Relaxed structures: Fm-3m Pb(110) on Ia-3 Dy2O3(110)

9 cells of Pb(110) on 2 of Dy2O3(110), with [1-1-4] along [001]; the film is strained by +0.4% and +0.4% in the plane and −0.4% along its normal. The learned potential PET-MAD placed the film on the substrate, for up to three pairs of terminations. DFT then relaxed up to 6 Å on each side of the interface, with the rest of the substrate held and the rest of the film rigid, and the same atoms of each slab alone.

The interface (Dy80O120Pb63), relaxed in r2SCAN+rVV10:
263
Lattice="6.1025 8.6302 0 -12.205 8.6302 0 0 0 43.2" pbc="T T F"
Dy 1.732 5.115 6.815
O -3.74 7.994 6.782
O 5.414 7.994 6.782
O -7.06 9.449 6.771
O 2.094 9.449 6.771
Dy -1.32 13.746 6.815
O -5.233 5.131 6.854
O -8.284 13.761 6.854
O -0.434 5.513 6.98
Dy -1.75 7.255 7.033
Dy -7.833 11.553 7.017
Dy 1.32 11.553 7.017
O -3.485 14.143 6.98
Dy -4.801 15.885 7.033
O 2.042 3.065 7.104
O -1.009 11.695 7.104
O -2.672 3.267 7.168
Dy -4.907 9.812 7.193
Dy 4.247 9.812 7.193
O -5.723 11.897 7.168
Dy -4.766 6.594 8.397
Dy 4.388 6.594 8.397
O -9.911 8.537 8.402
O -0.758 8.537 8.402
O -7.12 6.392 8.528
O 2.034 6.392 8.528
O -0.49 2.267 8.686
Dy -1.495 4.277 8.652
Dy -7.655 8.612 8.718
Dy 1.499 8.612 8.718
O -3.541 10.897 8.686
Dy -4.546 12.907 8.652
O -2.559 6.322 8.805
O -5.611 14.952 8.805
Dy -10.522 10.642 9.004
Dy -1.368 10.642 9.004
O -8.19 10.804 9.043
O 0.964 10.804 9.043
O -5.421 8.723 9.053
O 3.733 8.723 9.053
O -5.09 5.603 10.444
Dy -1.329 7.393 10.418
O -8.141 14.234 10.444
Dy -4.38 16.023 10.418
O -2.567 3.245 10.467
O -0.474 5.253 10.55
O -5.618 11.875 10.467
O -3.526 13.883 10.55
Dy -1.348 1.363 10.63
Dy -7.429 5.671 10.646
Dy 1.725 5.671 10.646
Dy -4.399 9.993 10.63
O 2.048 3.466 10.715
O -1.004 12.096 10.715
O -8.321 7.826 10.789
O 0.833 7.826 10.789
O -11.358 9.418 10.805
O -2.204 9.418 10.805
Dy -4.761 3.39 10.868
Dy -7.813 12.021 10.868
O -5.25 8.624 12.181
O 3.904 8.624 12.181
Dy -1.722 4.454 12.259
O -2.324 6.708 12.269
Dy -4.774 13.084 12.259
O -5.375 15.338 12.269
O -8.427 10.47 12.412
O 0.727 10.47 12.412
Dy 1.526 2.158 12.5
Dy -4.577 6.473 12.5
Dy 4.577 6.473 12.5
Dy -1.526 10.788 12.5
O -0.727 2.476 12.589
O -3.779 11.106 12.589
O -6.83 6.237 12.732
O 2.324 6.237 12.732
Dy -7.431 8.491 12.741
Dy 1.722 8.491 12.741
O -3.904 4.321 12.82
O -6.955 12.951 12.82
Dy -1.329 0.94 14.128
Dy -4.38 9.57 14.128
O 2.199 3.51 14.204
O -0.852 5.114 14.214
O -0.852 12.14 14.204
O -3.904 13.744 14.214
O -11.208 9.486 14.292
O -2.054 9.486 14.292
Dy -1.722 7.273 14.369
O -8.679 7.698 14.445
O 0.475 7.698 14.445
Dy -7.825 11.588 14.369
Dy 1.329 11.588 14.369
Dy -4.774 15.904 14.369
O -4.048 7.374 14.523
O 5.106 7.374 14.523
O -6.577 9.716 14.534
O 2.576 9.716 14.534
Dy -7.825 5.533 14.61
Dy 1.329 5.533 14.61
O -3.779 4.233 15.918
O -6.83 12.863 15.918
O -0.997 2.112 16.006
Dy 1.329 2.297 15.996
O -4.048 10.743 16.006
Dy -1.722 10.927 15.996
O -6.577 6.612 16.149
O 2.576 6.612 16.149
Dy -1.526 4.315 16.237
Dy -7.628 8.63 16.237
Dy 1.526 8.63 16.237
Dy -4.577 12.945 16.237
O -8.679 10.648 16.326
O 0.475 10.648 16.326
Dy -4.38 6.334 16.478
O -2.054 6.518 16.468
Dy -7.431 14.964 16.478
O -5.106 15.148 16.468
O 0.727 4.397 16.557
O -2.324 13.028 16.557
Dy -4.38 3.097 17.865
O -8.679 7.545 17.941
O 0.475 7.545 17.941
Dy -7.432 11.727 17.865
O -6.577 9.563 18.029
O 2.576 9.563 18.029
O -11.208 9.887 17.951
O -2.054 9.887 17.951
Dy -1.329 1.357 18.106
Dy -7.431 5.672 18.106
Dy 1.722 5.672 18.106
Dy -4.38 9.987 18.106
O -4.048 7.774 18.182
O 5.106 7.774 18.182
O -2.199 3.516 18.26
O -5.25 5.12 18.271
Dy -10.876 7.691 18.347
Dy -1.722 7.691 18.347
O -5.25 12.146 18.26
O -8.301 13.75 18.271
O -2.206 12.93 19.644
O 0.836 4.314 19.651
Dy -7.82 8.773 19.74
Dy 1.32 8.766 19.739
O -8.424 11.03 19.741
O 0.729 11.012 19.736
O -2.318 6.161 19.91
O -5.37 14.79 19.895
Dy -4.569 6.484 19.967
Dy 4.578 6.475 19.963
O -6.819 6.798 20.035
O 2.329 6.793 20.036
Dy -10.676 10.782 19.959
Dy -1.528 10.772 19.981
O -0.728 1.918 20.213
Dy -1.325 4.179 20.208
O -3.79 10.543 20.206
Dy -4.365 12.8 20.189
O -10.006 8.639 20.275
O -0.862 8.619 20.299
Dy -7.399 5.276 21.599
Dy 1.738 5.273 21.592
O -5.091 5.176 21.732
O -3.921 7.8 21.74
O 5.234 7.811 21.704
O 2.205 9.439 21.709
O -6.965 9.462 21.71
O -8.16 13.819 21.741
Dy -7.81 11.617 21.842
Dy 1.351 11.614 21.827
Dy -1.723 7.273 21.93
Dy -4.768 15.919 21.863
O 2.058 3.059 21.978
O -2.521 3.383 21.976
O -0.479 5.375 22.037
O -0.951 11.685 21.985
O -5.602 12.039 21.955
O -3.516 14.034 21.992
Dy -1.703 1.22 22.127
Dy -4.733 9.863 22.159
O -7.059 6.582 23.28
O 2.1 6.604 23.278
O -0.724 8.649 23.335
O -9.905 8.691 23.303
Dy -4.819 6.634 23.428
Dy 4.377 6.658 23.431
O -3.411 11.032 23.467
Dy -4.492 12.955 23.576
O -0.449 2.279 23.659
Dy -1.464 4.32 23.658
Dy -7.625 8.639 23.661
Dy 1.521 8.669 23.676
O -5.642 14.882 23.711
O -2.66 6.147 23.756
Dy -1.297 10.647 23.86
Dy -10.437 10.705 23.871
O -8.185 10.879 23.902
O 0.975 10.868 23.86
O -5.408 8.719 23.979
O 3.771 8.726 24.017
Pb 1.267 5.337 25.343
Pb -7.95 12.618 25.557
Pb -4.704 16.207 25.566
Pb -1.197 1.134 25.797
Pb 1.953 11.529 25.946
Pb -1.941 7.095 25.996
Pb -5.08 8.591 26.29
Pb -1.275 12.765 26.437
Pb -4.652 13.049 26.792
Pb -7.938 7.191 27.089
Pb 2.628 7.415 27.17
Pb 1.865 2.643 27.362
Pb -4.623 5.614 27.543
Pb -1.357 4.273 27.603
Pb 0.162 9.398 27.609
Pb -3.021 10.369 27.874
Pb -6.985 10.765 27.875
Pb -6.501 15.606 28.133
Pb -8.556 13.463 29.213
Pb 0.649 6.289 29.486
Pb -9.378 8.973 29.532
Pb -0.536 1.413 29.65
Pb -2.582 7.187 29.588
Pb 2.315 11.085 29.56
Pb -1.006 12.159 29.566
Pb -6.004 7.974 29.705
Pb -4.606 12.928 29.797
Pb 1.796 3.321 31.332
Pb -1.594 4.279 31.332
Pb -4.984 5.238 31.332
Pb -8.375 6.197 31.332
Pb 3.152 8.115 31.332
Pb -0.238 9.074 31.332
Pb -3.628 10.033 31.332
Pb -7.019 10.992 31.332
Pb -5.662 15.786 31.332
Pb -0.58 1.404 33.057
Pb 0.776 6.198 33.057
Pb -2.614 7.157 33.057
Pb -6.004 8.116 33.057
Pb -9.395 9.075 33.057
Pb 2.132 10.993 33.057
Pb -1.258 11.952 33.057
Pb -4.648 12.911 33.057
Pb -8.039 13.869 33.057
Pb 1.793 3.316 34.887
Pb -1.597 4.275 34.887
Pb -4.988 5.234 34.887
Pb -8.378 6.193 34.887
Pb 3.149 8.111 34.887
Pb -0.241 9.07 34.887
Pb -3.631 10.028 34.887
Pb -7.022 10.987 34.887
Pb -5.666 15.782 34.887
Pb -0.589 1.403 36.351
Pb 0.767 6.197 36.351
Pb -2.623 7.156 36.351
Pb -6.013 8.115 36.351
Pb -9.403 9.074 36.351
Pb 2.124 10.992 36.351
Pb -1.267 11.951 36.351
Pb -4.657 12.91 36.351
Pb -8.047 13.869 36.351

The strained slab of Fm-3m Pb(110) alone (Pb63), relaxed in r2SCAN+rVV10:
63
Lattice="6.1025 8.6302 0 -12.205 8.6302 0 0 0 24" pbc="T T F"
Pb -0.453 1.363 7.035
Pb 0.903 6.157 7.035
Pb -2.487 7.116 7.035
Pb -5.878 8.075 7.035
Pb -9.268 9.034 7.035
Pb 2.259 10.952 7.035
Pb -1.131 11.911 7.035
Pb -4.521 12.87 7.035
Pb -7.912 13.829 7.035
Pb 1.926 3.277 8.442
Pb -1.464 4.236 8.442
Pb -4.855 5.195 8.442
Pb -8.245 6.154 8.442
Pb 3.282 8.072 8.442
Pb -0.108 9.03 8.442
Pb -3.499 9.989 8.442
Pb -6.889 10.948 8.442
Pb -5.533 15.743 8.442
Pb -0.452 1.363 10.265
Pb 0.905 6.158 10.265
Pb -2.486 7.117 10.265
Pb -5.876 8.076 10.265
Pb -9.266 9.034 10.265
Pb 2.261 10.952 10.265
Pb -1.13 11.911 10.265
Pb -4.52 12.87 10.265
Pb -7.91 13.829 10.265
Pb 1.922 3.28 12.019
Pb -1.468 4.239 12.019
Pb -4.858 5.198 12.019
Pb -8.248 6.157 12.019
Pb 3.278 8.074 12.019
Pb -0.112 9.033 12.019
Pb -3.502 9.992 12.019
Pb -6.892 10.951 12.019
Pb -5.536 15.746 12.019
Pb -0.454 1.363 13.744
Pb 0.902 6.157 13.744
Pb -2.488 7.116 13.744
Pb -5.878 8.075 13.744
Pb -9.268 9.034 13.744
Pb 2.259 10.952 13.744
Pb -1.132 11.911 13.744
Pb -4.522 12.87 13.744
Pb -7.912 13.829 13.744
Pb 1.919 3.275 15.574
Pb -1.471 4.234 15.574
Pb -4.861 5.193 15.574
Pb -8.252 6.152 15.574
Pb 3.275 8.07 15.574
Pb -0.115 9.029 15.574
Pb -3.505 9.988 15.574
Pb -6.895 10.947 15.574
Pb -5.539 15.741 15.574
Pb -0.462 1.362 17.038
Pb 0.894 6.157 17.038
Pb -2.497 7.116 17.038
Pb -5.887 8.075 17.038
Pb -9.277 9.034 17.038
Pb 2.25 10.951 17.038
Pb -1.141 11.91 17.038
Pb -4.531 12.869 17.038
Pb -7.921 13.828 17.038

The interface (Dy80O120Pb63), relaxed in r2SCAN+rVV10:
263
Lattice="6.1025 8.6302 0 -12.205 8.6302 0 0 0 43.2" pbc="T T F"
O 0.855 4.252 6.73
O -2.197 12.883 6.73
O -8.381 10.965 6.791
O 0.773 10.965 6.791
O -2.51 5.915 6.948
Dy -7.895 8.844 6.916
Dy 1.259 8.844 6.916
O -5.561 14.545 6.948
O -6.71 6.97 6.988
O 2.444 6.97 6.988
Dy 1.538 2.22 7.096
Dy -4.55 6.518 7.126
Dy 4.603 6.518 7.126
Dy -1.514 10.85 7.096
O -0.663 1.954 7.299
Dy -1.242 4.162 7.274
O -9.94 8.647 7.339
O -0.786 8.647 7.339
O -3.714 10.584 7.299
Dy -4.293 12.792 7.274
Dy -7.433 5.336 8.441
Dy 1.72 5.336 8.441
O -5.121 5.219 8.718
O -3.91 7.819 8.679
O 5.244 7.819 8.679
O -6.963 9.442 8.74
O 2.191 9.442 8.74
O -8.172 13.849 8.718
Dy -1.712 7.254 8.755
Dy -7.804 11.621 8.831
Dy 1.349 11.621 8.831
Dy -4.764 15.884 8.755
O 2.08 3.1 9.016
O -2.562 3.377 8.976
O -0.466 5.39 8.976
O -0.971 11.73 9.016
O -5.613 12.008 8.976
O -3.517 14.021 8.976
Dy -1.689 1.255 9.081
Dy -4.74 9.885 9.081
O -9.888 8.53 10.391
O -0.734 8.53 10.391
O -7.102 6.427 10.466
O 2.052 6.427 10.466
Dy -4.781 6.618 10.511
Dy 4.372 6.618 10.511
O -0.462 2.306 10.656
Dy -1.512 4.323 10.73
Dy -7.633 8.63 10.743
Dy 1.521 8.63 10.743
O -3.514 10.936 10.656
Dy -4.564 12.954 10.73
O -2.577 6.33 10.794
O -5.628 14.96 10.794
Dy -10.474 10.652 10.959
Dy -1.32 10.652 10.959
O -8.157 10.84 10.959
O 0.997 10.84 10.959
O -5.364 8.703 11.054
O 3.79 8.703 11.054
O -2.576 3.229 12.431
O -5.106 5.572 12.442
Dy -10.483 7.412 12.356
Dy -1.329 7.412 12.356
O -5.628 11.86 12.431
O -8.157 14.202 12.442
O -0.475 5.247 12.52
O -3.526 13.878 12.52
Dy -1.329 1.357 12.596
Dy -7.431 5.672 12.596
Dy 1.722 5.672 12.596
Dy -4.38 9.987 12.596
O 2.054 3.459 12.673
O -0.997 12.089 12.673
Dy -4.774 3.375 12.837
O -8.301 7.831 12.751
O 0.852 7.831 12.751
O -11.353 9.435 12.761
O -2.199 9.435 12.761
Dy -7.825 12.006 12.837
O -5.25 8.624 14.145
O 3.904 8.624 14.145
Dy -1.722 4.454 14.224
O -2.324 6.708 14.234
Dy -4.774 13.084 14.224
O -5.375 15.338 14.234
O -8.427 10.47 14.376
O 0.727 10.47 14.376
Dy 1.526 2.158 14.465
Dy -4.577 6.473 14.465
Dy 4.577 6.473 14.465
Dy -1.526 10.788 14.465
O -0.727 2.476 14.553
O -3.779 11.106 14.553
O -6.83 6.237 14.696
O 2.324 6.237 14.696
Dy -7.431 8.491 14.706
Dy 1.722 8.491 14.706
O -3.904 4.321 14.785
O -6.955 12.951 14.785
Dy -1.329 0.94 16.093
Dy -4.38 9.57 16.093
O 2.199 3.51 16.168
O -0.852 5.114 16.179
O -0.852 12.14 16.168
O -3.904 13.744 16.179
Dy -1.722 7.273 16.333
O -11.208 9.486 16.257
O -2.054 9.486 16.257
Dy -7.825 11.588 16.333
Dy 1.329 11.588 16.333
Dy -4.774 15.904 16.333
O -8.679 7.698 16.41
O 0.475 7.698 16.41
O -4.048 7.374 16.488
O 5.106 7.374 16.488
O -6.577 9.716 16.498
O 2.576 9.716 16.498
Dy -7.825 5.533 16.574
Dy 1.329 5.533 16.574
O -3.779 4.233 17.882
O -6.83 12.863 17.882
O -0.997 2.112 17.971
Dy 1.329 2.297 17.961
O -4.048 10.743 17.971
Dy -1.722 10.927 17.961
O -6.577 6.612 18.113
O 2.576 6.612 18.113
Dy -1.526 4.315 18.202
Dy -7.628 8.63 18.202
Dy 1.526 8.63 18.202
Dy -4.577 12.945 18.202
O -8.679 10.648 18.29
O 0.475 10.648 18.29
Dy -4.38 6.334 18.443
O -2.054 6.518 18.433
Dy -7.431 14.964 18.443
O -5.106 15.148 18.433
O 0.727 4.397 18.522
O -2.324 13.028 18.522
Dy -4.384 3.114 19.821
Dy -7.412 11.731 19.831
O -8.691 7.537 19.902
O 0.475 7.535 19.891
O -11.214 9.866 19.908
O -2.049 9.887 19.927
O -6.574 9.565 19.998
O 2.586 9.557 19.964
Dy -1.338 1.352 20.055
Dy -7.41 5.665 20.064
Dy 1.729 5.666 20.059
O -4.032 7.793 20.113
Dy -4.373 10.004 20.081
O -2.191 3.518 20.237
O -5.238 5.134 20.21
O 5.097 7.77 20.155
O -5.233 12.176 20.238
O -8.3 13.752 20.237
Dy -1.737 7.701 20.276
Dy -4.785 16.309 20.295
O -2.128 12.899 21.634
O 0.862 4.304 21.653
Dy -7.812 8.733 21.702
Dy 1.355 8.75 21.655
O -8.45 11.009 21.686
O 0.742 10.982 21.675
O -2.293 6.191 21.869
Dy -10.684 10.77 21.918
O -5.403 14.819 21.879
Dy -4.599 6.509 21.989
Dy 4.546 6.469 21.979
O -6.836 6.779 22.006
O 2.299 6.758 22.023
Dy -1.512 10.77 21.986
O -0.722 1.896 22.175
Dy -1.347 4.181 22.203
O -3.783 10.583 22.2
Dy -4.355 12.84 22.241
O -10.022 8.626 22.299
O -0.815 8.618 22.274
O -5.12 5.03 23.445
Dy 1.697 5.203 23.531
O -3.792 7.944 23.531
O 2.385 9.472 23.474
Dy -1.281 13.79 23.508
O -6.883 9.474 23.553
O -8.238 13.7 23.625
Dy -1.708 7.309 23.681
O 5.263 7.774 23.728
Dy -7.88 11.492 23.75
Dy 1.364 11.6 23.709
Dy -4.748 15.882 23.727
O -5.677 11.97 23.778
O -3.435 14.206 23.797
O 2.056 3.018 23.909
O -2.481 3.33 23.892
O -0.478 5.489 23.91
O -0.897 11.611 23.939
Dy -1.69 1.201 23.98
Dy -4.845 9.818 23.955
Pb 1.64 8.255 25.465
Pb 4.383 6.316 25.647
Pb 1.017 2.232 25.932
Pb -1.41 4.458 25.86
Pb -5.641 12.528 26.127
Pb -9.087 8.369 26.347
Pb -3.662 7.212 26.42
Pb -0.304 10.938 26.502
Pb -6.726 5.606 26.722
Pb -3.367 10.411 27.048
Pb 3.488 10.094 27.328
Pb 1.614 5.112 27.553
Pb -8.355 11.301 27.645
Pb -0.672 7.739 27.655
Pb -6.267 8.542 27.875
Pb -3.707 14.178 27.876
Pb -6.122 16.73 27.925
Pb -4.044 4.409 28.051
Pb -7.19 13.888 29.489
Pb 0.777 2.331 29.553
Pb 2.861 7.889 29.576
Pb -3.265 8.097 29.589
Pb -9.338 8.22 29.627
Pb 0.837 10.571 29.638
Pb -5.217 11.115 29.596
Pb -1.072 5.112 29.662
Pb -1.05 13.633 29.75
Pb -2.209 2.25 31.339
Pb -4.244 5.127 31.339
Pb 1.859 5.127 31.339
Pb -6.278 8.003 31.339
Pb -0.175 8.003 31.339
Pb -8.312 10.88 31.339
Pb -2.209 10.88 31.339
Pb -4.243 13.757 31.339
Pb -6.278 16.634 31.339
Pb 0.844 2.248 33.064
Pb -1.19 5.124 33.064
Pb -9.327 8.001 33.064
Pb -3.225 8.001 33.064
Pb 2.878 8.001 33.064
Pb -5.259 10.878 33.064
Pb 0.844 10.878 33.064
Pb -7.293 13.754 33.064
Pb -1.19 13.754 33.064
Pb -2.212 2.245 34.894
Pb -4.247 5.122 34.894
Pb 1.856 5.122 34.894
Pb -6.281 7.999 34.894
Pb -0.178 7.999 34.894
Pb -8.315 10.876 34.894
Pb -2.213 10.876 34.894
Pb -4.247 13.752 34.894
Pb -6.281 16.629 34.894
Pb 0.846 2.239 36.358
Pb -1.188 5.116 36.358
Pb -9.325 7.992 36.358
Pb -3.222 7.992 36.358
Pb 2.88 7.992 36.358
Pb -5.256 10.869 36.358
Pb 0.846 10.869 36.358
Pb -7.291 13.746 36.358
Pb -1.188 13.746 36.358
